Relaxed surfaces of MnFeGe (Pnma)

Miller indices refer to the conventional cell with roughly a = 6.5 Å, b = 3.2 Å, c = 7.6 Å. A slab's termination, or an adsorbate's site, needn't be the most stable one. Unless it was free, the lattice is the bulk crystal's, which may come from another functional.

A (210) slab with H added as an adsorbate (16 Fe, 16 Ge, 1 H and 16 Mn atoms, net moment 92.3 μB), relaxed in r2SCAN with the first 24 atoms held:
49
Lattice="7.6584 0 0 0 9.1394 0 0 0 22.2244" pbc="T T F"
Ge 1.015 0.517 5.69
Ge 2.814 5.087 5.69
Mn 2.464 2.6 6.245
Mn 1.365 7.17 6.245
Fe 7.212 2.294 6.473
Fe 0.587 4.524 6.532
Fe 4.276 6.864 6.473
Fe 3.243 9.093 6.532
Ge 4.863 1.681 6.604
Ge 6.625 6.251 6.604
Mn 5.043 4.24 6.807
Mn 6.445 8.81 6.807
Mn 1.268 0.276 8.343
Ge 1.007 2.799 8.312
Mn 2.561 4.846 8.343
Ge 2.823 7.368 8.312
Fe 7.071 4.561 8.634
Fe 4.417 9.13 8.634
Fe 3.358 2.209 8.687
Fe 0.471 6.779 8.687
Mn 6.273 1.942 8.876
Mn 5.215 6.512 8.876
Ge 4.812 3.999 9.326
Ge 6.676 8.569 9.326
Ge 2.848 0.438 10.401
Ge 0.982 5.011 10.404
Mn 1.394 2.498 10.847
Mn 2.454 7.067 10.868
Fe 4.308 2.222 11.029
Fe 3.246 4.443 11.089
Fe 7.191 6.801 11.058
Fe 0.588 9.017 11.09
Ge 6.661 1.642 11.406
Mn 6.38 4.174 11.38
Ge 4.831 6.217 11.385
Mn 5.099 8.732 11.389
Mn 2.625 0.207 12.918
Mn 1.227 4.782 12.933
Ge 2.826 2.771 13.104
Ge 1.035 7.337 13.117
Fe 0.477 2.122 13.243
Fe 4.448 4.507 13.199
Fe 7.071 9.058 13.199
Fe 3.398 6.739 13.292
Mn 5.213 1.894 13.448
Mn 6.231 6.431 13.503
Ge 6.692 3.897 14.001
Ge 4.821 8.613 14.029
H 4.51 5.843 14.271

A (210) slab (16 Fe, 16 Ge and 16 Mn atoms, net moment 93.1 μB), relaxed in r2SCAN with the first 24 atoms held:
48
Lattice="7.6584 0 0 0 9.1394 0 0 0 22.2244" pbc="T T F"
Ge 1.015 0.517 5.69
Ge 2.814 5.087 5.69
Mn 2.464 2.6 6.245
Mn 1.365 7.17 6.245
Fe 7.212 2.294 6.473
Fe 0.587 4.524 6.532
Fe 4.276 6.864 6.473
Fe 3.243 9.093 6.532
Ge 4.863 1.681 6.604
Ge 6.625 6.251 6.604
Mn 5.043 4.24 6.807
Mn 6.445 8.81 6.807
Mn 1.268 0.276 8.343
Ge 1.007 2.799 8.312
Mn 2.561 4.846 8.343
Ge 2.823 7.368 8.312
Fe 7.071 4.561 8.634
Fe 4.417 9.13 8.634
Fe 3.358 2.209 8.687
Fe 0.471 6.779 8.687
Mn 6.273 1.942 8.876
Mn 5.215 6.512 8.876
Ge 4.812 3.999 9.326
Ge 6.676 8.569 9.326
Ge 2.846 0.433 10.399
Ge 0.984 5.002 10.398
Mn 1.387 2.49 10.849
Mn 2.444 7.059 10.85
Fe 4.3 2.223 11.038
Fe 7.19 6.793 11.038
Fe 3.244 4.443 11.09
Fe 0.585 9.013 11.091
Ge 6.652 1.639 11.416
Mn 6.389 4.161 11.381
Ge 4.836 6.209 11.415
Mn 5.1 8.731 11.381
Mn 2.619 0.194 12.92
Mn 1.215 4.763 12.919
Ge 2.797 2.753 13.118
Ge 1.036 7.322 13.117
Fe 4.42 4.48 13.189
Fe 7.073 9.05 13.196
Fe 0.449 2.138 13.256
Fe 3.384 6.702 13.261
Mn 5.194 1.833 13.484
Mn 6.293 6.404 13.483
Ge 6.644 3.913 14.035
Ge 4.843 8.486 14.038
